Relaxed point defects in TlYTe2 (R-3m)

Each is one defect in a periodic cell, named by the atoms that it adds and removes. Nearby atoms may have rearranged, and its site needn't be the most stable one. Unless it was free, the lattice is the bulk crystal's, which may come from another functional.

One Te vacancy (Te23Tl12Y12, charge +2), relaxed in r2SCAN+rVV10:
47
Lattice="-8.828 2.5484 -8.0864 -2.207 -8.9195 -8.0864 -11.035 1.2742 8.0864" pbc="T T T"
Y -11.026 -3.565 -12.294
Te -6.674 -6.392 -10.395
Te -13.19 -2.564 -10.398
Te -8.873 -2.582 -10.397
Tl -17.666 -5.074 -8.119
Tl -4.425 -5.131 -8.105
Tl -11.01 -1.259 -8.093
Tl -6.658 -1.265 -8.107
Tl -13.274 -5.071 -7.922
Tl -8.803 -5.077 -7.922
Te -13.355 -0.063 -5.867
Te -8.809 -7.657 -5.777
Te -15.443 -3.833 -5.806
Te -11.04 -3.798 -5.775
Te -6.628 -3.827 -5.809
Te -4.337 -7.69 -5.693
Te -19.912 -3.852 -5.729
Te -8.828 0.091 -5.69
Y -11.271 1.14 -4.199
Y -6.397 1.154 -4.202
Y -15.416 -6.373 -4.022
Y -11.026 -6.364 -4.047
Y -6.6 -6.371 -4.042
Y -17.675 -2.558 -4.038
Y -13.268 -2.576 -4.015
Y -8.819 -2.53 -4.041
Y -4.409 -2.546 -4.022
Y -15.488 1.268 -4.016
Te -13.241 -5.099 -2.278
Te -8.827 -5.097 -2.319
Te -15.48 -1.291 -2.269
Te -2.205 -1.274 -2.287
Te -11.021 -1.236 -2.312
Te -6.608 -1.227 -2.308
Te -13.204 2.544 -2.313
Te -17.657 2.554 -2.277
Tl -6.68 -3.859 -0.076
Tl -13.184 0.036 -0.136
Tl -11.024 -3.842 -0.035
Tl -4.389 0.017 -0.008
Tl -0.005 -0.002 -0.005
Tl -8.823 -0.035 0.16
Te -13.233 -2.431 2.205
Te -15.348 1.225 2.206
Te -8.834 -2.537 2.276
Te -11.033 1.276 2.298
Y -11.018 -1.243 4.063

One Tl vacancy (Te24Tl11Y12, charge -1), relaxed in r2SCAN+rVV10:
47
Lattice="-8.828 2.5484 -8.0864 -2.207 -8.9195 -8.0864 -11.035 1.2742 8.0864" pbc="T T T"
Y -11.034 -3.833 -12.138
Te -11.034 -6.372 -10.363
Te -6.613 -6.375 -10.389
Te -13.231 -2.539 -10.376
Te -8.825 -2.545 -10.389
Tl -17.743 -5.095 -8.094
Tl -13.243 -5.084 -8.092
Tl -8.806 -5.085 -8.082
Tl -10.983 -1.196 -8.09
Te -4.384 -7.661 -5.791
Te -8.81 -7.643 -5.808
Te -19.886 -3.837 -5.79
Te -15.452 -3.824 -5.81
Te -11.022 -3.813 -5.807
Te -6.6 -3.814 -5.797
Te -13.242 -0.002 -5.786
Te -8.822 0.031 -5.792
Y -11.028 -6.37 -4.051
Y -6.587 -6.378 -4.062
Y -17.673 -2.561 -4.066
Y -8.815 -2.52 -4.063
Y -6.627 1.278 -4.052
Y -15.431 -6.371 -4.045
Y -13.245 -2.575 -4.035
Y -4.385 -2.532 -4.031
Y -15.472 1.282 -4.036
Y -11.03 1.274 -4.047
Te -13.234 -5.126 -2.306
Te -8.817 -5.093 -2.312
Te -15.458 -1.28 -2.3
Te -11.036 -1.284 -2.291
Te -6.609 -1.271 -2.29
Te -2.172 -1.257 -2.306
Te -13.248 2.547 -2.291
Te -17.677 2.568 -2.306
Tl -15.403 -3.892 -0.008
Tl -11.073 -3.901 -0.004
Tl -6.615 -3.821 -0.006
Tl -13.252 -0.01 -0.015
Tl -8.816 -0.01 -0.004
Tl -4.316 0 -0.005
Tl -17.69 0.071 -0.005
Te -13.235 -2.551 2.293
Te -8.828 -2.556 2.277
Te -15.444 1.28 2.292
Te -11.026 1.276 2.268
Y -11.025 -1.263 4.041

One interstitial Te atom (Te25Tl12Y12, charge -2), relaxed in r2SCAN+rVV10:
49
Lattice="-8.828 2.5484 -8.0864 -2.207 -8.9195 -8.0864 -11.035 1.2742 8.0864" pbc="T T T"
Y -11.039 -3.863 -12.007
Te -6.622 -6.272 -10.378
Te -8.751 -2.589 -10.385
Te -13.238 -2.467 -10.378
Te -11.058 -6.383 -10.236
Tl -4.371 -5.547 -8.081
Tl -13.262 -5.083 -8.087
Tl -8.746 -5.041 -8.108
Tl -15.41 -1.25 -8.083
Tl -10.93 -1.242 -8.116
Tl -6.987 -1.053 -8.073
Tl -8.915 2.501 -8.078
Tl -17.712 -5.146 -8.047
Te -15.446 -3.866 -5.882
Te -13.162 0.05 -5.878
Te -8.802 -7.606 -5.834
Te -19.973 -3.886 -5.792
Te -10.991 -3.821 -5.83
Te -4.432 -7.721 -5.58
Te -6.895 -3.976 -5.613
Te -8.898 0.026 -5.583
Y -4.414 -2.555 -4.412
Y -17.684 -2.559 -4.199
Y -13.232 -2.549 -4.184
Y -15.45 1.288 -4.185
Y -15.417 -6.329 -3.981
Y -10.959 -6.331 -4.027
Y -6.653 -6.38 -3.91
Y -8.855 -2.568 -3.907
Y -11.09 1.242 -3.905
Y -6.654 1.295 -3.921
Te -15.459 -1.276 -2.737
Te -2.254 -1.301 -2.35
Te -13.172 -5.047 -2.335
Te -11.11 -1.346 -2.256
Te -6.545 -1.311 -2.296
Te -13.344 2.525 -2.261
Te -17.585 2.578 -2.327
Te -8.849 -5.109 -2.139
Tl -11.102 -3.847 0.039
Tl -8.822 -0.023 -0.006
Tl -4.337 0.072 -0.033
Tl -12.928 0.188 0.025
Te -15.489 -1.312 0.568
Te -8.864 -2.517 2.199
Te -10.952 1.325 2.422
Te -12.985 -2.711 2.463
Te -15.457 1.569 2.464
Y -10.986 -1.266 4.101

One interstitial Te atom (Te25Tl12Y12, charge -1, atomic moments summing to 0.6 μB), relaxed in r2SCAN+rVV10:
49
Lattice="-8.828 2.5484 -8.0864 -2.207 -8.9195 -8.0864 -11.035 1.2742 8.0864" pbc="T T T"
Y -10.995 -3.826 -12.023
Te -6.519 -6.308 -10.394
Te -13.182 -2.46 -10.359
Te -8.732 -2.504 -10.413
Te -10.976 -6.332 -10.231
Tl -4.121 -5.737 -8.131
Tl -17.731 -5.091 -8.058
Tl -13.2 -5.041 -8.075
Tl -8.563 -4.947 -8.116
Tl -10.944 -1.195 -8.13
Tl -7.106 -0.703 -8.147
Te -5.266 -3.009 -7.476
Te -8.691 -7.635 -5.851
Te -15.426 -3.815 -5.882
Te -19.91 -3.854 -5.755
Te -10.957 -3.717 -5.845
Te -13.126 0.06 -5.832
Te -4.413 -7.702 -5.556
Te -8.877 0.035 -5.536
Te -7.016 -4.049 -5.319
Y -4.495 -2.591 -4.353
Y -10.921 -6.312 -4.212
Y -13.21 -2.522 -4.154
Y -15.405 1.284 -4.157
Y -15.388 -6.351 -4.096
Y -17.616 -2.53 -4.141
Y -6.598 1.316 -3.92
Y -6.594 -6.515 -3.779
Y -8.942 -2.454 -3.771
Y -11.05 1.269 -3.849
Te -15.402 -1.25 -2.558
Te -13.093 -5.103 -2.477
Te -17.581 2.665 -2.478
Te -2.215 -1.286 -2.422
Te -6.513 -1.269 -2.266
Te -8.871 -5.126 -2.162
Te -11.178 -1.266 -2.122
Te -13.307 2.429 -2.127
Tl -11.061 -3.89 0.027
Tl -6.558 -3.791 -0.014
Tl -8.759 0.006 0.009
Tl -4.294 0.033 -0.042
Tl -13.449 -0.106 0.139
Te -8.805 -2.537 2.203
Te -10.994 1.297 2.205
Te -13.091 -2.655 2.352
Te -15.468 1.465 2.365
Y -10.986 -1.238 3.982
Tl -11.04 1.268 7.983

One interstitial Y atom (Te24Tl12Y13, charge +2, atomic moments summing to 0.6 μB), relaxed in r2SCAN+rVV10:
49
Lattice="-8.828 2.5484 -8.0864 -2.207 -8.9195 -8.0864 -11.035 1.2742 8.0864" pbc="T T T"
Tl -11.015 -6.364 -16.141
Y -11.077 -3.866 -12.092
Te -11.061 -6.386 -10.353
Te -6.644 -6.405 -10.39
Te -8.87 -2.542 -10.393
Te -13.255 -2.583 -10.326
Tl -4.433 -5.627 -8.253
Tl -7.089 -1.039 -8.254
Tl -17.643 -5.057 -8.067
Tl -8.849 -5.107 -8.1
Tl -15.468 -1.282 -8.052
Tl -11.106 -1.271 -8.069
Tl -13.226 -5.045 -8.038
Te -4.422 -7.66 -5.777
Te -8.797 -7.63 -5.79
Te -19.887 -3.835 -5.761
Te -15.455 -3.825 -5.757
Te -11.007 -3.805 -5.787
Te -6.592 -3.806 -5.78
Te -13.259 -0.01 -5.766
Te -8.842 -0.005 -5.78
Y -10.983 -6.342 -4.057
Y -17.696 -2.569 -4.051
Y -13.219 -2.567 -4.059
Y -15.455 1.304 -4.06
Y -15.419 -6.371 -4.017
Y -6.608 -6.364 -4.018
Y -8.813 -2.544 -4.018
Y -11.058 1.259 -4.039
Y -6.678 1.261 -4.009
Y -4.397 -2.54 -3.858
Te -13.201 -5.102 -2.297
Te -8.812 -5.09 -2.289
Te -15.454 -1.277 -2.293
Te -11.023 -1.288 -2.288
Te -17.643 2.582 -2.298
Te -13.248 2.565 -2.286
Te -6.656 -1.265 -2.243
Te -2.16 -1.245 -2.226
Tl -12.764 0.272 -0.139
Tl -10.994 -3.829 0.02
Tl -4.445 -0.061 0.016
Tl -8.774 -0.01 0.046
Y -15.427 -1.26 0.691
Te -8.835 -2.551 2.328
Te -13.248 -2.545 2.326
Te -15.449 1.269 2.325
Te -11.011 1.289 2.314
Y -11.024 -1.245 4.066

One interstitial Tl atom (Te24Tl13Y12, charge +3), loosely relaxed in r2SCAN+rVV10:
49
Lattice="-8.828 2.5484 -8.0864 -2.207 -8.9195 -8.0864 -11.035 1.2742 8.0864" pbc="T T T"
Y -11.074 -3.914 -11.924
Te -6.641 -6.349 -10.282
Te -13.284 -2.568 -10.293
Te -8.817 -2.581 -10.286
Te -11.135 -6.427 -10.219
Tl -4.387 -5.15 -8.069
Tl -6.657 -1.225 -8.073
Tl -8.835 2.545 -8.056
Tl -8.825 -5.094 -8.021
Tl -17.702 -5.003 -8.023
Tl -13.27 -5.043 -7.973
Tl -15.442 -1.273 -7.998
Tl -11.036 -1.267 -8.029
Te -8.836 -7.612 -5.77
Te -4.371 -7.629 -5.751
Te -11.014 -3.842 -5.77
Te -6.525 -3.767 -5.825
Te -19.947 -3.871 -5.693
Te -15.483 -3.846 -5.734
Te -13.241 -0.003 -5.729
Te -8.792 0.03 -5.749
Y -6.585 -6.281 -4.119
Y -13.241 -2.607 -4.086
Y -8.735 -2.562 -4.12
Y -15.5 1.306 -4.091
Y -11.019 1.284 -4.081
Y -17.754 -2.608 -4.047
Y -15.441 -6.306 -3.878
Y -10.936 -6.311 -3.923
Y -4.437 -2.562 -3.874
Y -6.719 1.286 -3.833
Te -8.749 -5.052 -2.272
Te -10.948 -1.37 -2.292
Te -15.505 -1.302 -2.3
Te -13.287 2.669 -2.299
Te -13.2 -5.069 -2.232
Te -6.658 -1.303 -2.205
Te -2.204 -1.274 -2.241
Te -17.609 2.575 -2.232
Tl -13.192 0.029 -1.293
Tl -10.976 -3.909 0.062
Tl -8.794 -0.053 0.116
Tl -4.411 -0.01 0.057
Tl -13.299 -0.03 1.444
Te -8.861 -2.573 2.35
Te -13.189 -2.675 2.422
Te -10.971 1.308 2.413
Te -15.54 1.381 2.421
Y -10.971 -1.301 4.208

One interstitial Tl atom (Te24Tl13Y12, charge +2, atomic moments summing to 0.7 μB), loosely relaxed in r2SCAN+rVV10:
49
Lattice="-8.828 2.5484 -8.0864 -2.207 -8.9195 -8.0864 -11.035 1.2742 8.0864" pbc="T T T"
Y -11.068 -3.92 -11.92
Te -6.641 -6.346 -10.272
Te -13.284 -2.562 -10.285
Te -8.817 -2.58 -10.274
Te -11.143 -6.431 -10.205
Tl -8.833 2.546 -8.056
Tl -17.681 -5.05 -8.022
Tl -13.287 -5.065 -7.978
Tl -8.827 -5.095 -8.023
Tl -15.443 -1.272 -7.994
Tl -11.036 -1.264 -8.025
Te -8.838 -7.614 -5.775
Te -4.37 -7.633 -5.761
Te -11.013 -3.844 -5.774
Te -6.513 -3.761 -5.841
Te -8.795 0.032 -5.76
Te -19.952 -3.874 -5.705
Te -15.483 -3.851 -5.741
Te -13.244 -0.003 -5.724
Y -6.587 -6.274 -4.127
Y -17.762 -2.611 -4.056
Y -13.241 -2.606 -4.075
Y -8.727 -2.568 -4.127
Y -15.497 1.304 -4.075
Y -11.016 1.286 -4.075
Y -15.45 -6.309 -3.889
Y -10.926 -6.307 -3.908
Y -4.433 -2.561 -3.885
Y -6.722 1.295 -3.83
Te -10.896 -1.388 -2.354
Te -13.271 2.725 -2.352
Te -8.738 -5.046 -2.257
Te -15.564 -1.341 -2.344
Te -13.204 -5.066 -2.226
Te -6.65 -1.307 -2.199
Te -2.2 -1.271 -2.244
Te -17.61 2.569 -2.227
Tl -13.203 0.021 -1.318
Tl -15.401 -3.854 0.02
Tl -17.659 0.057 0.018
Tl -11.009 -3.867 0.061
Tl -8.825 -0.056 0.107
Tl -4.408 -0.01 0.06
Tl -13.283 -0.021 1.455
Te -8.867 -2.567 2.345
Te -13.21 -2.726 2.479
Te -10.917 1.342 2.466
Te -15.592 1.389 2.48
Y -10.98 -1.305 4.197

Te in place of one Y atom (Te25Tl12Y11, charge -3), relaxed in r2SCAN+rVV10:
48
Lattice="-8.828 2.5484 -8.0864 -2.207 -8.9195 -8.0864 -11.035 1.2742 8.0864" pbc="T T T"
Y -11.056 -3.764 -12.138
Te -8.847 -2.463 -10.49
Te -11.04 -6.312 -10.361
Te -6.642 -6.338 -10.415
Te -13.247 -2.524 -10.402
Tl -2.358 -8.818 -8.088
Tl -17.7 -5.025 -8.149
Tl -8.826 -4.933 -8.096
Tl -13.195 -5.021 -7.985
Tl -6.622 -1.622 -7.985
Tl -11.038 -1.267 -7.969
Te -8.485 -7.622 -6.257
Te -19.907 -3.792 -5.825
Te -15.466 -3.76 -5.847
Te -10.991 -3.74 -5.806
Te -8.833 0.037 -5.766
Te -4.461 -7.592 -5.699
Te -13.225 0.04 -5.708
Te -6.649 -3.856 -5.649
Y -15.444 -6.33 -4.13
Y -13.212 -2.598 -4.058
Y -17.694 -2.513 -4.093
Te -10.426 -7.637 -3.99
Y -6.801 -6.394 -3.966
Y -8.863 -2.536 -3.974
Y -4.404 -2.523 -4.044
Y -11.045 1.314 -4.005
Y -6.645 1.325 -4.043
Y -15.514 1.373 -4.044
Te -15.481 -1.279 -2.405
Te -2.145 -1.238 -2.433
Te -13.323 -5.093 -2.308
Te -11.082 -1.233 -2.253
Te -6.589 -1.179 -2.281
Te -13.262 2.545 -2.243
Te -8.701 -4.9 -2.096
Te -17.852 2.186 -1.733
Tl -15.414 -3.819 -0.133
Tl -11.11 -3.838 -0.111
Tl -6.539 -3.717 -0.064
Tl -4.182 -0.121 -0.079
Tl -13.406 -0.028 0.042
Tl -8.867 0.084 0.053
Te -11.315 1.281 2.025
Te -8.815 -2.539 2.218
Te -13.22 -2.509 2.316
Te -15.551 1.297 2.27
Y -10.848 -1.05 3.971

Te in place of one Y atom (Te25Tl12Y11, charge -2, atomic moments summing to 0.6 μB), relaxed in r2SCAN+rVV10:
48
Lattice="-8.828 2.5484 -8.0864 -2.207 -8.9195 -8.0864 -11.035 1.2742 8.0864" pbc="T T T"
Y -11.025 -3.767 -12.134
Te -11.049 -6.317 -10.361
Te -6.655 -6.339 -10.384
Te -13.193 -2.494 -10.377
Te -8.836 -2.471 -10.443
Tl -2.297 -8.809 -8.079
Tl -17.644 -5.003 -8.099
Tl -8.856 -4.955 -8.06
Tl -13.212 -5.001 -8.01
Tl -6.618 -1.559 -7.958
Tl -11.028 -1.258 -7.939
Te -8.49 -7.627 -6.102
Te -19.883 -3.798 -5.803
Te -15.457 -3.759 -5.809
Te -11.012 -3.757 -5.8
Te -8.83 0.032 -5.76
Te -4.41 -7.603 -5.74
Te -6.615 -3.815 -5.689
Te -13.26 0.043 -5.724
Te -10.786 -7.632 -4.124
Y -15.455 -6.307 -4.072
Y -17.685 -2.514 -4.065
Y -15.561 1.399 -4.08
Y -6.63 -6.331 -3.961
Y -13.214 -2.575 -4.047
Y -8.865 -2.56 -3.997
Y -4.378 -2.498 -4.04
Y -11.055 1.312 -4.019
Y -6.647 1.314 -4.03
Te -15.477 -1.239 -2.381
Te -2.13 -1.229 -2.385
Te -13.311 -5.084 -2.303
Te -11.062 -1.231 -2.25
Te -6.598 -1.212 -2.278
Te -13.297 2.568 -2.281
Te -8.747 -5.026 -2.217
Te -17.755 2.214 -1.794
Tl -11.08 -3.861 -0.131
Tl -15.41 -3.818 -0.137
Tl -6.601 -3.793 -0.097
Tl -4.239 -0.098 -0.073
Tl -13.391 -0.026 -0.007
Tl -8.831 0.058 0.017
Te -11.315 1.27 2.037
Te -8.825 -2.568 2.215
Te -13.216 -2.509 2.305
Te -15.522 1.312 2.284
Y -10.889 -1.122 3.959

Te in place of one Tl atom (Te25Tl11Y12, charge +1), loosely relaxed in r2SCAN+rVV10:
48
Lattice="-8.828 2.5484 -8.0864 -2.207 -8.9195 -8.0864 -11.035 1.2742 8.0864" pbc="T T T"
Y -11.184 -3.761 -12.061
Te -8.795 -2.639 -10.487
Te -6.65 -6.37 -10.434
Te -11.046 -6.35 -10.361
Te -13.3 -2.477 -10.312
Tl -17.807 -5.113 -8.163
Tl -13.253 -5.109 -8.099
Tl -8.799 -5.101 -8.087
Tl -10.984 -1.365 -8.123
Tl -15.469 -1.287 -8.066
Tl -4.413 -5.173 -8.025
Te -21.855 -5.033 -7.944
Te -20.168 -3.8 -5.961
Te -8.771 -7.656 -5.854
Te -8.897 0.24 -5.93
Te -15.408 -3.893 -5.752
Te -11.041 -3.86 -5.758
Te -6.612 -3.77 -5.772
Te -13.156 -0.081 -5.832
Te -4.563 -7.566 -5.651
Y -15.376 1.222 -4.158
Y -10.982 -6.47 -4.089
Y -8.83 -2.558 -4.065
Y -15.434 -6.436 -4.003
Y -6.698 -6.313 -3.971
Y -13.205 -2.557 -4.037
Y -17.519 -2.537 -4.022
Y -4.415 -2.498 -4.002
Y -6.66 1.293 -4.05
Y -11.101 1.366 -3.992
Te -17.528 2.421 -2.484
Te -8.907 -5.028 -2.274
Te -15.406 -1.309 -2.295
Te -11.016 -1.242 -2.345
Te -6.658 -1.228 -2.318
Te -13.32 2.56 -2.255
Te -2.057 -1.304 -2.197
Te -13.162 -5.368 -2.112
Tl -17.677 0.049 -0.055
Tl -11.074 -3.685 -0.034
Tl -13.251 0.032 0.033
Tl -8.821 0.012 0.011
Tl -4.3 -0.009 0.007
Te -8.816 -2.628 2.237
Te -13.294 -2.519 2.322
Te -15.459 1.303 2.312
Te -11.036 1.258 2.281
Y -10.994 -1.327 3.991

Te in place of one Tl atom (Te25Tl11Y12, charge +2, atomic moments summing to 0.7 μB), relaxed in r2SCAN+rVV10:
48
Lattice="-8.828 2.5484 -8.0864 -2.207 -8.9195 -8.0864 -11.035 1.2742 8.0864" pbc="T T T"
Y -11.091 -3.79 -12.128
Te -11.035 -6.363 -10.415
Te -6.658 -6.365 -10.423
Te -8.811 -2.611 -10.437
Te -13.265 -2.531 -10.375
Tl -17.633 -5.108 -8.089
Tl -13.236 -5.12 -8.095
Tl -8.85 -5.125 -8.114
Tl -4.442 -5.073 -8.057
Tl -11.05 -1.396 -8.09
Te -20.072 -3.864 -6.029
Te -8.866 0.2 -6.002
Te -8.82 -7.663 -5.79
Te -4.481 -7.595 -5.792
Te -6.636 -3.799 -5.785
Te -13.215 -0.04 -5.811
Te -15.406 -3.865 -5.744
Te -11.063 -3.861 -5.736
Y -8.849 -2.586 -4.053
Y -15.4 1.248 -4.07
Y -11.061 1.336 -4.052
Y -6.633 1.293 -4.088
Y -15.439 -6.393 -4.002
Y -11.011 -6.435 -4.037
Y -6.672 -6.348 -4.019
Y -4.478 -2.558 -4.042
Y -17.592 -2.542 -4.048
Y -13.222 -2.512 -4.037
Te -11.008 -1.238 -2.353
Te -8.856 -5.06 -2.278
Te -15.434 -1.301 -2.304
Te -6.665 -1.235 -2.345
Te -17.592 2.496 -2.297
Te -13.252 2.562 -2.299
Te -13.207 -5.299 -2.088
Te -2 -1.235 -2.061
Tl -6.622 -3.824 -0.001
Tl -11.021 -3.704 0
Tl -17.629 -0.026 -0.033
Tl -13.221 0.025 0.025
Tl -8.836 0.021 0.005
Tl -4.438 0.007 0
Te -0.001 0.001 -0.002
Te -8.807 -2.569 2.286
Te -13.26 -2.489 2.347
Te -15.415 1.265 2.333
Te -11.036 1.264 2.325
Y -10.981 -1.309 4.039

Y in place of one Te atom (Te23Tl12Y13, charge +1), relaxed in r2SCAN+rVV10:
48
Lattice="-8.828 2.5484 -8.0864 -2.207 -8.9195 -8.0864 -11.035 1.2742 8.0864" pbc="T T T"
Y -11.047 -3.818 -12.359
Te -6.573 -6.456 -10.457
Te -13.208 -2.659 -10.444
Te -8.879 -2.681 -10.413
Y -11.052 -3.952 -8.766
Tl -4.393 -5.169 -8.099
Tl -17.668 -5.128 -8.121
Tl -6.641 -1.334 -8.123
Tl -13.68 -5.529 -8.046
Tl -8.402 -5.518 -8.045
Tl -11.002 -0.8 -7.951
Te -8.864 -7.782 -5.81
Te -4.429 -7.746 -5.834
Te -19.845 -3.912 -5.832
Te -15.429 -3.85 -5.826
Te -11.016 -3.86 -5.793
Te -6.608 -3.858 -5.816
Te -13.313 -0.09 -5.804
Te -8.79 0.003 -5.752
Y -11.027 -6.46 -4.063
Y -15.389 -6.431 -4.123
Y -6.645 -6.432 -4.129
Y -17.66 -2.604 -4.1
Y -4.403 -2.583 -4.079
Y -11.135 1.187 -4.141
Y -6.527 1.215 -4.1
Y -13.26 -2.61 -4.027
Y -8.773 -2.56 -4.035
Y -15.542 1.164 -4.038
Te -8.82 -5.154 -2.357
Te -2.194 -1.323 -2.376
Te -13.272 2.478 -2.395
Te -13.226 -5.16 -2.33
Te -15.471 -1.36 -2.282
Te -11.013 -1.279 -2.326
Te -6.595 -1.272 -2.306
Te -17.684 2.478 -2.286
Tl -8.833 0.589 -0.406
Tl -6.675 -3.867 -0.066
Tl -13.236 -0.064 -0.09
Tl -10.994 -3.841 -0.037
Tl -4.382 -0.065 -0.011
Te -13.23 -2.554 2.213
Te -8.843 -2.612 2.245
Te -15.449 1.224 2.224
Te -10.976 1.152 2.254
Y -11.026 -1.362 4.004
Tl -11.024 1.25 8.054

Y in place of one Te atom (Te23Tl12Y13, charge +3), relaxed in r2SCAN+rVV10:
48
Lattice="-8.828 2.5484 -8.0864 -2.207 -8.9195 -8.0864 -11.035 1.2742 8.0864" pbc="T T T"
Y -11.009 -3.743 -12.187
Te -6.639 -6.348 -10.406
Te -8.815 -2.58 -10.404
Te -13.165 -2.499 -10.395
Tl -9.094 -5.255 -8.292
Tl -17.647 -5.04 -8.098
Tl -10.919 -1.171 -8.138
Tl -12.966 -4.615 -8.031
Te -13.274 -0.019 -5.903
Te -8.714 -7.628 -5.793
Te -4.321 -7.6 -5.818
Te -19.873 -3.826 -5.777
Te -15.406 -3.802 -5.848
Te -6.551 -3.782 -5.849
Te -10.956 -3.742 -5.799
Te -8.74 0.055 -5.821
Y -11.08 1.247 -4.357
Y -10.947 -6.324 -4.061
Y -6.519 -6.275 -4.098
Y -17.656 -2.55 -4.087
Y -13.242 -2.548 -4.097
Y -8.699 -2.511 -4.099
Y -4.347 -2.507 -4.065
Y -15.447 1.269 -4.092
Y -6.547 1.262 -4.095
Y -15.422 -6.31 -4.037
Te -8.764 -5.063 -2.359
Te -10.96 -1.191 -2.356
Te -13.131 2.571 -2.357
Te -13.184 -5.06 -2.341
Te -15.437 -1.269 -2.337
Te -6.543 -1.232 -2.308
Te -2.131 -1.23 -2.344
Te -17.594 2.578 -2.337
Y -11 1.292 -0.718
Tl -13.169 -7.602 -0.081
Tl -15.46 -3.853 -0.06
Tl -6.638 -3.829 -0.054
Tl -17.686 0.003 -0.061
Tl -10.982 -3.841 -0.01
Tl -4.264 0.048 -0.05
Tl -13.669 -0.239 0.061
Tl -8.27 0.018 0.057
Te -8.785 -2.515 2.243
Te -13.181 -2.536 2.262
Te -15.412 1.327 2.262
Te -10.991 1.303 2.266
Y -10.968 -1.279 4.05

Y in place of one Te atom (Te23Tl12Y13, charge +5), loosely relaxed in r2SCAN+rVV10:
48
Lattice="-8.828 2.5484 -8.0864 -2.207 -8.9195 -8.0864 -11.035 1.2742 8.0864" pbc="T T T"
Y -11.031 -3.585 -12.371
Te -6.669 -6.372 -10.46
Te -8.852 -2.584 -10.458
Te -13.188 -2.549 -10.454
Tl -17.735 -5.081 -8.162
Tl -13.681 -4.879 -8.235
Tl -8.374 -4.831 -8.241
Tl -10.986 -1.207 -8.17
Y -10.999 -6.352 -7.385
Te -15.444 -3.843 -5.913
Te -6.615 -3.819 -5.9
Te -13.343 -0.058 -5.902
Te -4.356 -7.687 -5.755
Te -8.873 -7.627 -5.799
Te -19.936 -3.862 -5.799
Te -11.038 -3.87 -5.802
Te -8.832 0.071 -5.753
Y -11.252 1.148 -4.256
Y -6.413 1.162 -4.289
Y -17.699 -2.568 -4.158
Y -15.434 -6.356 -4.072
Y -6.567 -6.342 -4.094
Y -13.323 -2.569 -4.068
Y -8.774 -2.516 -4.093
Y -4.367 -2.524 -4.107
Y -15.507 1.212 -4.063
Y -11.015 -6.362 -3.77
Te -11.028 -1.285 -2.383
Te -2.195 -1.264 -2.366
Te -6.588 -1.227 -2.37
Te -13.242 2.562 -2.384
Te -13.304 -5.074 -2.299
Te -8.754 -5.054 -2.326
Te -15.514 -1.314 -2.343
Te -17.669 2.483 -2.296
Tl -8.856 -0.489 -0.172
Tl -13.239 0.001 -0.233
Tl -11.064 -3.903 -0.065
Tl -6.62 -3.818 -0.105
Tl -4.339 0.013 -0.081
Tl -15.414 -3.865 -0.026
Tl -17.662 0.046 -0.027
Tl -0.03 -0.019 -0.038
Te -13.209 -2.428 2.148
Te -15.325 1.241 2.149
Te -8.842 -2.524 2.174
Te -10.968 1.315 2.249
Y -11.017 -1.266 4.014

Y in place of one Te atom (Te23Tl12Y13, charge -1), relaxed in r2SCAN+rVV10:
48
Lattice="-8.828 2.5484 -8.0864 -2.207 -8.9195 -8.0864 -11.035 1.2742 8.0864" pbc="T T T"
Y -11.045 -3.984 -12.303
Te -6.54 -6.501 -10.421
Te -13.247 -2.607 -10.41
Te -8.834 -2.602 -10.38
Tl -11.013 -6.412 -10.328
Y -11.048 -3.899 -8.786
Tl -13.473 -5.721 -8.274
Tl -8.609 -5.744 -8.226
Tl -17.577 -5.183 -8.056
Tl -15.47 -1.32 -8.068
Tl -8.799 2.504 -8.068
Tl -4.445 -5.206 -8.041
Tl -6.605 -1.385 -8.038
Tl -11.043 -0.853 -7.895
Te -8.864 -7.794 -5.762
Te -4.482 -7.785 -5.815
Te -19.796 -3.929 -5.817
Te -15.425 -3.893 -5.756
Te -11.028 -3.93 -5.756
Te -6.606 -3.913 -5.753
Te -8.799 -0.101 -5.807
Te -13.246 -0.079 -5.738
Y -15.395 -6.466 -4.091
Y -6.661 -6.48 -4.074
Y -17.629 -2.638 -4.059
Y -11.043 -6.502 -4.02
Y -13.231 -2.623 -3.987
Y -8.787 -2.631 -3.994
Y -4.442 -2.573 -4.042
Y -15.513 1.142 -4.037
Y -6.665 1.216 -3.967
Y -10.937 1.187 -3.934
Te -13.227 -5.198 -2.282
Te -8.821 -5.205 -2.291
Te -15.46 -1.377 -2.256
Te -11.005 -1.394 -2.276
Te -6.656 -1.356 -2.254
Te -2.205 -1.34 -2.296
Te -13.311 2.406 -2.342
Te -17.68 2.451 -2.263
Tl -10.993 -3.867 -0.004
Tl -13.206 -0.13 0.024
Tl -4.514 -0.114 0.01
Te -13.256 -2.608 2.282
Te -8.853 -2.645 2.305
Te -10.985 1.147 2.287
Te -15.46 1.212 2.291
Y -11.045 -1.365 4.027
